Relaxed structures from a DFT study of these cases:
- In in place of one Mo atom 3.1 Å below the Si-terminated tetragonal MoSi2(112) surface
- In in place of one Mo atom 5.0 Å below the Si-terminated tetragonal MoSi2(112) surface

They can include metastable forms, forms that only their symmetry keeps from distorting, and reference structures, such as a clean host or a free molecule. Many lattices were held, and may come from another functional. Learned potentials proposed many of the starting structures, and made any amorphous part.

A slab (1 In, 19 Mo and 48 Si atoms), relaxed in rev-vdW-DF2 with the first 20 atoms held:
68
Lattice="9.0932 0 0 -4.5466 9.0856 0 0 0 24" pbc="T T F"
Si 2.273 3.452 5.5
Si 6.82 3.452 5.5
Si -2.273 7.995 5.5
Si 2.273 7.995 5.5
Si 0 2.289 6.172
Si 4.546 2.289 6.172
Si 0 6.832 6.172
Si 4.546 6.832 6.172
Mo 2.273 1.168 6.82
Mo 6.82 1.168 6.82
Mo -2.273 5.711 6.82
Mo 2.273 5.711 6.82
Si 0 0.047 7.468
Si 4.546 0.047 7.468
Si 0 4.59 7.468
Si 4.546 4.59 7.468
Si 2.273 3.426 8.141
Si 6.82 3.426 8.141
Si -2.273 7.969 8.141
Si 2.273 7.969 8.141
Mo 0.004 2.296 8.8
Mo 4.542 2.295 8.794
Mo 0.001 6.835 8.792
Mo 4.547 6.838 8.793
Si 2.271 1.16 9.406
Si 6.822 1.164 9.406
Si -2.271 5.708 9.427
Si 2.273 5.706 9.402
Si -0.004 0.008 10.095
Si -0.003 4.548 10.103
Si 4.557 4.555 10.098
Si 0.001 9.084 10.09
Mo 2.273 3.427 10.771
Mo 6.822 3.416 10.751
Mo -2.269 7.964 10.755
Mo 2.266 7.969 10.751
Si -0.006 2.296 11.438
Si 4.55 2.287 11.379
Si 0.003 6.829 11.409
Si 4.552 6.85 11.42
Si 2.255 1.137 12.091
Si 6.825 1.135 12.077
Si 2.291 5.697 12.088
Si -2.267 5.669 12.166
Mo 0.01 0.006 12.706
Mo 0.006 4.547 12.728
Mo 4.562 4.554 12.706
Mo -0.026 9.084 12.72
Si 2.276 3.395 13.339
Si 6.815 3.413 13.328
Si -2.268 7.96 13.311
Si 2.292 7.961 13.353
Si 4.578 2.292 13.985
Si 0.006 6.74 14.093
Si 4.562 6.819 14.116
Si -0.1 2.396 14.259
Mo 2.286 1.126 14.635
Mo 6.751 1.064 14.608
Mo 2.32 5.64 14.635
Si 8.988 0.207 15.312
Si 4.543 4.544 15.334
Si -0.101 8.988 15.324
Si 0.026 4.63 15.415
Si -2.768 7.833 15.717
Si 2.205 3.339 15.845
Si 2.045 7.831 15.835
Si 4.54 2.215 16.406
In -2.278 5.378 16.646

A slab (1 In, 19 Mo and 48 Si atoms), relaxed in rev-vdW-DF2 with the first 20 atoms held:
68
Lattice="9.0932 0 0 -4.5466 9.0856 0 0 0 24" pbc="T T F"
Si 2.273 3.452 5.5
Si 6.82 3.452 5.5
Si -2.273 7.995 5.5
Si 2.273 7.995 5.5
Si 0 2.289 6.172
Si 4.546 2.289 6.172
Si 0 6.832 6.172
Si 4.546 6.832 6.172
Mo 2.273 1.168 6.82
Mo 6.82 1.168 6.82
Mo -2.273 5.711 6.82
Mo 2.273 5.711 6.82
Si 0 0.047 7.468
Si 4.546 0.047 7.468
Si 0 4.59 7.468
Si 4.546 4.59 7.468
Si 2.273 3.426 8.141
Si 6.82 3.426 8.141
Si -2.273 7.969 8.141
Si 2.273 7.969 8.141
Mo 0.006 2.296 8.8
Mo 4.541 2.294 8.792
Mo 0 6.837 8.794
Mo 4.548 6.838 8.792
Si 2.271 1.161 9.41
Si 6.823 1.165 9.404
Si -2.27 5.708 9.42
Si 2.271 5.708 9.401
Si -0.001 0.01 10.089
Si 4.545 0 10.092
Si -0.002 4.55 10.1
Si 4.555 4.556 10.087
Mo 2.266 7.976 10.745
Mo 2.271 3.428 10.773
Mo 6.825 3.419 10.751
Mo -2.268 7.961 10.782
Si -0.005 2.303 11.445
Si 4.548 2.294 11.377
Si -0.003 6.837 11.412
Si 4.552 6.855 11.403
Si 2.263 1.136 12.077
Si 6.823 1.143 12.087
Si -2.269 5.665 12.12
Si 2.285 5.703 12.076
Mo 0.015 0.004 12.706
Mo 4.517 0.004 12.723
Mo 0.006 4.556 12.729
Mo 4.556 4.559 12.684
Si 6.836 3.422 13.333
Si 2.27 7.982 13.349
Si 2.271 3.423 13.36
Si -2.297 7.979 13.441
Si 4.607 2.306 13.971
Si 4.518 6.836 14.014
Si 0.033 6.769 14.051
Si -0.091 2.371 14.317
Mo 6.772 1.068 14.625
Mo 2.317 5.669 14.637
Mo 2.317 1.18 14.653
Si 9.064 0.048 15.273
Si 4.544 4.581 15.299
Si -0.079 8.988 15.321
Si 0.047 4.627 15.412
Si 2.247 3.396 15.943
Si 2.168 7.881 15.863
In -2.276 5.837 15.967
Si 4.525 2.269 16.392
Si -2.461 8.47 16.369

A slab (1 In, 19 Mo and 48 Si atoms), relaxed in rev-vdW-DF2 with the first 20 atoms held:
68
Lattice="9.0932 0 0 -4.5466 9.0856 0 0 0 24" pbc="T T F"
Si 2.273 3.452 5.5
Si 6.82 3.452 5.5
Si -2.273 7.995 5.5
Si 2.273 7.995 5.5
Si 0 2.289 6.172
Si 4.546 2.289 6.172
Si 0 6.832 6.172
Si 4.546 6.832 6.172
Mo 2.273 1.168 6.82
Mo 6.82 1.168 6.82
Mo -2.273 5.711 6.82
Mo 2.273 5.711 6.82
Si 0 0.047 7.468
Si 4.546 0.047 7.468
Si 0 4.59 7.468
Si 4.546 4.59 7.468
Si 2.273 3.426 8.141
Si 6.82 3.426 8.141
Si -2.273 7.969 8.141
Si 2.273 7.969 8.141
Mo 0 2.294 8.811
Mo 4.546 2.295 8.805
Mo 0 6.842 8.835
Mo 4.547 6.829 8.792
Si 2.275 1.155 9.403
Si 6.818 1.156 9.402
Si -2.274 5.702 9.408
Si 2.274 5.702 9.407
Si 4.546 0.018 10.1
Si 4.546 4.543 10.095
Si 0 4.559 10.113
Si 4.547 9.071 10.074
Mo 2.282 3.418 10.771
Mo 6.811 3.417 10.77
Mo -2.273 7.962 10.767
Mo 2.272 7.962 10.765
Si 4.546 2.318 11.427
Si 0 2.376 11.396
Si 4.546 6.808 11.357
Si -0.001 6.827 11.46
Si 2.344 1.163 12.07
Si 6.749 1.161 12.068
Si -2.273 5.678 12.099
Si 2.269 5.679 12.097
Mo 4.546 0.034 12.71
Mo -0.001 4.541 12.734
Mo 4.547 4.586 12.724
In 0 0.079 13.066
Si -2.04 7.89 13.341
Si 2.041 7.889 13.34
Si 2.228 3.39 13.371
Si 6.866 3.389 13.368
Si 4.544 2.284 14.208
Si 4.543 6.664 14.21
Si 0 2.43 14.518
Si -0.002 6.882 14.493
Mo 2.294 1.133 14.663
Mo 6.798 1.131 14.663
Mo -2.279 5.64 14.679
Mo 2.275 5.641 14.671
Si 4.54 4.505 15.332
Si 4.545 0.042 15.387
Si 0.001 4.603 15.393
Si -2.843 7.914 15.672
Si 2.828 7.91 15.679
Si 2.386 3.345 15.922
Si 6.686 3.341 15.911
Si -0.007 0.529 16.284

A slab (1 In, 19 Mo and 48 Si atoms), relaxed in rev-vdW-DF2 with the first 20 atoms held:
68
Lattice="9.0932 0 0 -4.5466 9.0856 0 0 0 24" pbc="T T F"
Si 2.273 3.452 5.5
Si 6.82 3.452 5.5
Si -2.273 7.995 5.5
Si 2.273 7.995 5.5
Si 0 2.289 6.172
Si 4.546 2.289 6.172
Si 0 6.832 6.172
Si 4.546 6.832 6.172
Mo 2.273 1.168 6.82
Mo 6.82 1.168 6.82
Mo -2.273 5.711 6.82
Mo 2.273 5.711 6.82
Si 0 0.047 7.468
Si 4.546 0.047 7.468
Si 0 4.59 7.468
Si 4.546 4.59 7.468
Si 2.273 3.426 8.141
Si 6.82 3.426 8.141
Si -2.273 7.969 8.141
Si 2.273 7.969 8.141
Mo 0 2.294 8.814
Mo 4.547 2.292 8.813
Mo 0 6.846 8.843
Mo 4.547 6.822 8.8
Si 2.278 1.162 9.416
Si 6.815 1.163 9.416
Si -2.269 5.702 9.412
Si 2.269 5.702 9.411
Si 4.547 9.06 9.979
Si 4.546 0.012 10.111
Si 4.547 4.518 10.087
Si 0 4.566 10.115
Mo 2.274 3.421 10.777
Mo 6.818 3.42 10.777
Mo -2.287 7.97 10.784
Mo 2.288 7.971 10.785
Si 4.547 6.722 11.325
Si 0.001 2.401 11.396
Si 4.546 2.342 11.455
Si 0 6.831 11.467
Si 2.384 1.181 12.095
Si 6.706 1.181 12.093
Si -2.286 5.684 12.12
Si 2.285 5.684 12.118
In -0.002 0.01 12.738
Mo 4.546 0.014 12.736
Mo 0 4.551 12.743
Mo 4.548 4.565 12.734
Si 2.239 3.402 13.4
Si 6.855 3.403 13.393
Si -2.112 7.906 13.4
Si 2.106 7.905 13.398
Si 4.544 2.288 14.21
Si -0.001 6.831 14.308
Si 0.002 2.425 14.493
Si 4.546 6.764 14.488
Mo 2.292 1.119 14.666
Mo 6.8 1.121 14.671
Mo -2.272 5.665 14.675
Mo 2.267 5.664 14.665
Si 4.539 4.496 15.338
Si 0.004 0.023 15.445
Si 4.55 0.043 15.379
Si 0.004 4.603 15.402
Si -2.288 7.911 15.934
Si 2.324 7.908 15.926
Si 2.329 3.343 15.975
Si 6.738 3.342 15.954

A slab (1 In, 19 Mo and 48 Si atoms), relaxed in rev-vdW-DF2 with the first 20 atoms held:
68
Lattice="9.0932 0 0 -4.5466 9.0856 0 0 0 24" pbc="T T F"
Si 2.273 3.452 5.5
Si 6.82 3.452 5.5
Si -2.273 7.995 5.5
Si 2.273 7.995 5.5
Si 0 2.289 6.172
Si 4.546 2.289 6.172
Si 0 6.832 6.172
Si 4.546 6.832 6.172
Mo 2.273 1.168 6.82
Mo 6.82 1.168 6.82
Mo -2.273 5.711 6.82
Mo 2.273 5.711 6.82
Si 0 0.047 7.468
Si 4.546 0.047 7.468
Si 0 4.59 7.468
Si 4.546 4.59 7.468
Si 2.273 3.426 8.141
Si 6.82 3.426 8.141
Si -2.273 7.969 8.141
Si 2.273 7.969 8.141
Mo 0.001 2.293 8.812
Mo 4.546 2.296 8.808
Mo 0 6.84 8.829
Mo 4.547 6.83 8.797
Si 2.273 1.155 9.401
Si 6.82 1.156 9.401
Si -2.278 5.7 9.406
Si 2.278 5.701 9.406
Si 4.545 0.019 10.092
Si 4.548 4.549 10.1
Si -0.001 4.551 10.114
Si 4.546 9.074 10.089
Mo 2.275 3.419 10.772
Mo 6.819 3.418 10.771
Mo -2.281 7.959 10.774
Mo 2.279 7.96 10.768
Si 4.549 2.323 11.425
Si -0.001 2.354 11.393
Si 0.004 6.812 11.404
Si 4.546 6.826 11.375
Si 2.358 1.163 12.064
Si 6.744 1.164 12.063
Si -2.29 5.673 12.101
Si 2.293 5.675 12.097
Mo 4.548 4.588 12.728
Mo 0.004 9.076 12.684
Mo 0.002 4.555 12.758
In 0.005 0.15 13.178
Si -2.091 7.92 13.344
Si 2.103 7.926 13.338
Si 2.202 3.375 13.369
Si 6.887 3.383 13.391
Si -0.008 6.804 14.039
Si 4.555 2.304 14.18
Si 4.536 6.625 14.302
Mo 2.367 1.131 14.644
Mo 6.737 1.139 14.636
Si 0.004 2.342 14.728
Mo 2.235 5.648 14.692
Mo -2.255 5.653 14.684
Si 4.553 0.025 15.345
Si 4.553 4.493 15.357
Si -0.018 4.594 15.362
Si -2.985 7.987 15.637
Si 2.97 7.997 15.658
Si 2.409 3.3 15.881
Si 6.682 3.296 15.938
Si 0.315 6.852 16.438

A slab (1 In, 19 Mo and 48 Si atoms), relaxed in rev-vdW-DF2 with the first 20 atoms held:
68
Lattice="9.0932 0 0 -4.5466 9.0856 0 0 0 24" pbc="T T F"
Si 2.273 3.452 5.5
Si 6.82 3.452 5.5
Si -2.273 7.995 5.5
Si 2.273 7.995 5.5
Si 0 2.289 6.172
Si 4.546 2.289 6.172
Si 0 6.832 6.172
Si 4.546 6.832 6.172
Mo 2.273 1.168 6.82
Mo 6.82 1.168 6.82
Mo -2.273 5.711 6.82
Mo 2.273 5.711 6.82
Si 0 0.047 7.468
Si 4.546 0.047 7.468
Si 0 4.59 7.468
Si 4.546 4.59 7.468
Si 2.273 3.426 8.141
Si 6.82 3.426 8.141
Si -2.273 7.969 8.141
Si 2.273 7.969 8.141
Mo 0.002 2.289 8.831
Mo 4.545 2.288 8.831
Mo -0.005 6.836 8.827
Mo 4.552 6.836 8.827
Si 2.274 5.62 9.335
Si 2.273 1.192 9.403
Si 6.819 1.255 9.364
Si -2.273 5.694 9.429
Si 0.126 0.035 10.104
Si 4.42 0.034 10.105
Si 0.005 4.561 10.128
Si 4.541 4.56 10.126
Mo 2.274 3.432 10.776
Mo 6.819 3.413 10.792
Mo -2.274 7.96 10.779
In 2.274 7.982 10.878
Si -0.004 2.292 11.481
Si 4.549 2.291 11.483
Si -0.123 6.812 11.513
Si 4.668 6.81 11.51
Si 2.271 1.135 12.116
Si -2.274 5.645 12.143
Si 2.272 5.583 12.214
Si 6.819 1.258 12.251
Mo 4.556 0.001 12.744
Mo 9.082 0 12.741
Mo -0.003 4.55 12.75
Mo 4.547 4.551 12.75
Si 2.274 3.375 13.389
Si 6.816 3.434 13.428
Si -2.273 7.93 13.384
Si 2.265 7.962 13.636
Si 0 2.297 14.293
Si 4.543 2.296 14.302
Si 0.002 6.827 14.308
Si 4.542 6.828 14.303
Mo 2.269 1.095 14.659
Mo 6.819 1.14 14.723
Mo 2.27 5.639 14.71
Mo -2.277 5.654 14.698
Si -0.003 4.536 15.374
Si 4.536 4.533 15.373
Si 0.028 9.072 15.377
Si 4.53 9.077 15.371
Si 2.239 3.322 15.908
Si -2.249 7.89 15.905
Si 6.805 3.355 15.954
Si 2.334 7.877 16.129
